Relaxed structures: Fd-3m YIr2(110) on Pm-3m TbHg(110)

1 cell of YIr2(110) on 2 of TbHg(110), with [1-10] along [1-10]; the film is strained by −1.7% and −1.7% in the plane and +1.6% along its normal. The learned potential PET-MAD placed the film on the substrate, for up to three pairs of terminations. DFT then relaxed up to 6 Å on each side of the interface, with the rest of the substrate held and the rest of the film rigid, and the same atoms of each slab alone.

The interface (10 Hg, 20 Ir, 10 Tb and 10 Y atoms), relaxed in r2SCAN+rVV10:
50
Lattice="0 5.225 0 -7.3893 0 0 0 0 38.4" pbc="T T F"
Hg -5.548 2.604 6.939
Hg -1.853 2.604 6.939
Tb -3.698 5.214 6.965
Tb -0.003 5.214 6.965
Hg -5.544 5.221 9.543
Hg -1.85 5.221 9.543
Tb -7.387 2.602 9.57
Tb -3.692 2.602 9.57
Tb -3.695 0 12.178
Tb 0 0 12.178
Hg -5.542 2.612 12.178
Hg -1.847 2.612 12.178
Tb 0.001 2.613 14.729
Tb -3.693 2.613 14.792
Hg -1.893 0.021 14.902
Hg -5.493 5.205 14.901
Hg -5.513 2.555 17.202
Hg -1.87 2.667 17.203
Tb -7.384 5.223 17.541
Tb -3.688 0 17.886
Ir -1.706 1.252 19.484
Ir -5.666 3.968 19.484
Y -6.36 1.31 20.666
Y -1.011 3.91 20.666
Ir -3.685 2.61 20.753
Ir -3.685 5.223 20.797
Ir -1.865 1.292 22.158
Ir -5.505 3.928 22.158
Ir -7.38 5.222 23.413
Y -4.619 1.31 23.451
Ir -7.38 2.61 23.453
Y -2.75 3.91 23.451
Ir -1.837 1.304 24.813
Ir -5.53 3.915 24.81
Y -6.449 1.305 26.164
Ir -3.684 2.611 26.164
Y -0.919 3.917 26.163
Ir -3.686 5.222 26.163
Ir -1.833 1.302 27.528
Ir -5.535 3.916 27.529
Y -4.614 1.302 28.789
Y -2.757 3.914 28.789
Ir -7.381 5.219 28.847
Ir -7.376 2.607 28.851
Ir -1.758 1.304 30.288
Ir -5.604 3.913 30.287
Ir -3.681 2.608 31.32
Ir -3.683 5.221 31.317
Y -6.299 1.306 31.487
Y -1.068 3.92 31.486

The strained slab of Fd-3m YIr2(110) alone (20 Ir and 10 Y atoms), relaxed in r2SCAN+rVV10:
30
Lattice="0 5.225 0 -7.3893 0 0 0 0 25.6" pbc="T T F"
Ir -5.659 3.914 6.849
Ir -1.707 1.299 6.85
Y -6.369 1.3 7.835
Y -0.998 3.912 7.836
Ir -3.682 2.606 8.013
Ir -3.684 5.218 8.014
Ir -1.83 1.3 9.414
Ir -5.537 3.912 9.412
Y -4.617 1.301 10.663
Ir -7.378 2.607 10.698
Y -2.75 3.914 10.663
Ir -7.377 5.22 10.698
Ir -1.836 1.303 12.077
Ir -5.529 3.913 12.074
Y -6.448 1.303 13.429
Ir -3.683 2.609 13.428
Y -0.918 3.915 13.428
Ir -3.685 5.22 13.428
Ir -1.832 1.3 14.792
Ir -5.533 3.914 14.793
Y -4.613 1.3 16.053
Ir -7.374 2.606 16.115
Y -2.756 3.912 16.054
Ir -7.38 5.217 16.112
Ir -1.757 1.302 17.552
Ir -5.603 3.911 17.551
Ir -3.68 2.606 18.584
Ir -3.682 5.22 18.582
Y -6.298 1.304 18.752
Y -1.067 3.918 18.75

The interface (10 Hg, 20 Ir, 10 Tb and 10 Y atoms), relaxed in r2SCAN+rVV10:
50
Lattice="0 5.225 0 -7.3893 0 0 0 0 38.4" pbc="T T F"
Hg -5.548 2.604 6.649
Hg -1.853 2.604 6.649
Tb -3.698 5.214 6.675
Tb -0.003 5.214 6.675
Tb -7.387 2.602 9.279
Tb -3.692 2.602 9.279
Hg -5.544 5.221 9.252
Hg -1.85 5.221 9.252
Tb -3.695 0 11.887
Tb 0 0 11.887
Hg -5.542 2.612 11.887
Hg -1.847 2.612 11.887
Tb -7.319 2.616 14.402
Hg -5.594 0.005 14.528
Tb -3.695 2.616 14.577
Hg -1.809 0.003 14.709
Hg -1.607 2.616 16.782
Hg -5.869 2.617 17.037
Tb -3.978 0.003 17.194
Tb -0.095 0.004 17.597
Ir -3.52 2.614 18.623
Ir -5.611 1.279 19.671
Ir -5.608 3.942 19.686
Y -0.887 2.613 19.906
Y -2.886 0 20.133
Ir -0.019 0 21.14
Ir -3.873 2.61 21.219
Ir -1.961 1.313 22.535
Ir -1.963 3.911 22.532
Y -6.568 2.612 22.562
Y -4.764 5.224 22.6
Ir -3.815 2.612 23.885
Ir -0.109 5.223 23.863
Y -2.9 0 25.243
Ir -5.667 1.304 25.242
Y -1.041 2.612 25.244
Ir -5.665 3.918 25.243
Ir -3.809 2.609 26.56
Ir -0.131 5.223 26.605
Y -6.619 2.609 27.919
Y -4.73 5.222 27.917
Ir -1.973 1.296 27.958
Ir -1.968 3.921 27.96
Ir -3.823 2.61 29.2
Ir -0.188 5.218 29.398
Ir -5.656 1.292 30.473
Ir -5.661 3.918 30.476
Y -0.934 2.605 30.71
Y -3.037 5.218 30.77
Ir -3.646 2.605 31.764

The strained slab of Fd-3m YIr2(110) alone (20 Ir and 10 Y atoms), relaxed in r2SCAN+rVV10:
30
Lattice="0 5.225 0 -7.3893 0 0 0 0 26.88" pbc="T T F"
Ir -3.632 2.613 6.906
Y -3.071 0.001 7.896
Y -0.981 2.613 8.039
Ir -5.671 1.308 8.176
Ir -5.671 3.919 8.177
Ir -0.166 0.001 9.336
Ir -3.837 2.613 9.472
Ir -1.992 1.302 10.737
Y -6.613 2.614 10.749
Ir -1.992 3.926 10.735
Y -4.732 0.002 10.753
Ir -0.114 0.002 12.057
Ir -3.856 2.614 12.091
Y -2.914 0.003 13.447
Ir -5.681 1.307 13.446
Y -1.055 2.615 13.447
Ir -5.679 3.921 13.447
Ir -0.145 0.001 14.809
Ir -3.822 2.612 14.764
Y -4.744 0 16.121
Y -6.632 2.612 16.123
Ir -1.987 1.299 16.162
Ir -1.982 3.923 16.164
Ir -3.837 2.613 17.404
Ir -0.202 5.221 17.602
Ir -5.67 1.295 18.677
Ir -5.675 3.921 18.679
Y -0.948 2.608 18.914
Y -3.051 5.22 18.974
Ir -3.659 2.607 19.968

The interface (10 Hg, 20 Ir, 10 Tb and 10 Y atoms), relaxed in r2SCAN+rVV10:
50
Lattice="0 5.225 0 -7.3893 0 0 0 0 38.4" pbc="T T F"
Hg -5.548 2.604 6.795
Hg -1.853 2.604 6.795
Tb -3.698 5.214 6.821
Tb -0.003 5.214 6.821
Tb -7.387 2.602 9.425
Tb -3.692 2.602 9.425
Hg -5.544 5.221 9.398
Hg -1.85 5.221 9.398
Tb -3.695 0 12.033
Tb 0 0 12.033
Hg -5.542 2.612 12.033
Hg -1.847 2.612 12.033
Hg -5.468 0.006 14.55
Hg -1.914 0.006 14.563
Tb -0.039 2.617 14.584
Tb -3.793 2.618 14.845
Tb -7.346 0.005 17.132
Hg -1.759 2.619 17.127
Hg -5.641 2.619 17.379
Tb -3.36 0.006 17.489
Ir -1.156 1.307 19.554
Ir -1.155 3.927 19.557
Y -3.834 2.617 19.772
Y -5.867 0.005 19.942
Ir -2.96 0.005 20.888
Ir -6.838 2.617 20.991
Ir -4.873 1.321 22.301
Ir -4.874 3.913 22.3
Y -0.288 0.004 22.432
Y -2.118 2.617 22.411
Ir -3.021 0.004 23.627
Ir -6.739 2.617 23.652
Y -5.814 0.005 25.032
Ir -1.191 1.31 25.032
Y -3.954 2.618 25.032
Ir -1.189 3.924 25.032
Ir -3.037 0.005 26.381
Ir -6.73 2.616 26.378
Y -0.261 0.004 27.771
Ir -4.886 1.309 27.768
Y -2.121 2.616 27.77
Ir -4.882 3.922 27.769
Ir -6.733 2.618 29.046
Ir -3.038 0.001 29.051
Ir -1.182 1.306 30.416
Ir -1.193 3.917 30.422
Y -3.873 2.612 30.616
Y -5.897 5.223 30.617
Ir -3.16 0.003 31.613
Ir -6.594 2.609 31.608

The strained slab of Fd-3m YIr2(110) alone (20 Ir and 10 Y atoms), relaxed in r2SCAN+rVV10:
30
Lattice="0 5.225 0 -7.3893 0 0 0 0 25.6" pbc="T T F"
Y -5.936 0.002 6.891
Ir -1.176 1.309 6.928
Y -3.805 2.615 6.891
Ir -1.176 3.922 6.929
Ir -3.041 0.003 8.08
Ir -6.701 2.614 8.079
Y -0.253 0.003 9.541
Ir -4.87 1.309 9.456
Y -2.098 2.615 9.541
Ir -4.871 3.921 9.455
Ir -2.985 0.002 10.762
Ir -6.757 2.615 10.761
Y -5.799 0.004 12.174
Ir -1.177 1.308 12.174
Y -3.94 2.616 12.175
Ir -1.175 3.922 12.174
Ir -3.023 0.003 13.523
Ir -6.716 2.614 13.52
Y -0.247 0.002 14.913
Ir -4.872 1.307 14.91
Y -2.107 2.615 14.912
Ir -4.868 3.921 14.911
Ir -6.718 2.616 16.188
Ir -3.023 5.224 16.193
Ir -1.168 1.304 17.558
Ir -1.179 3.916 17.564
Y -3.859 2.61 17.758
Y -5.883 5.221 17.759
Ir -6.58 2.607 18.75
Ir -3.146 0.001 18.755
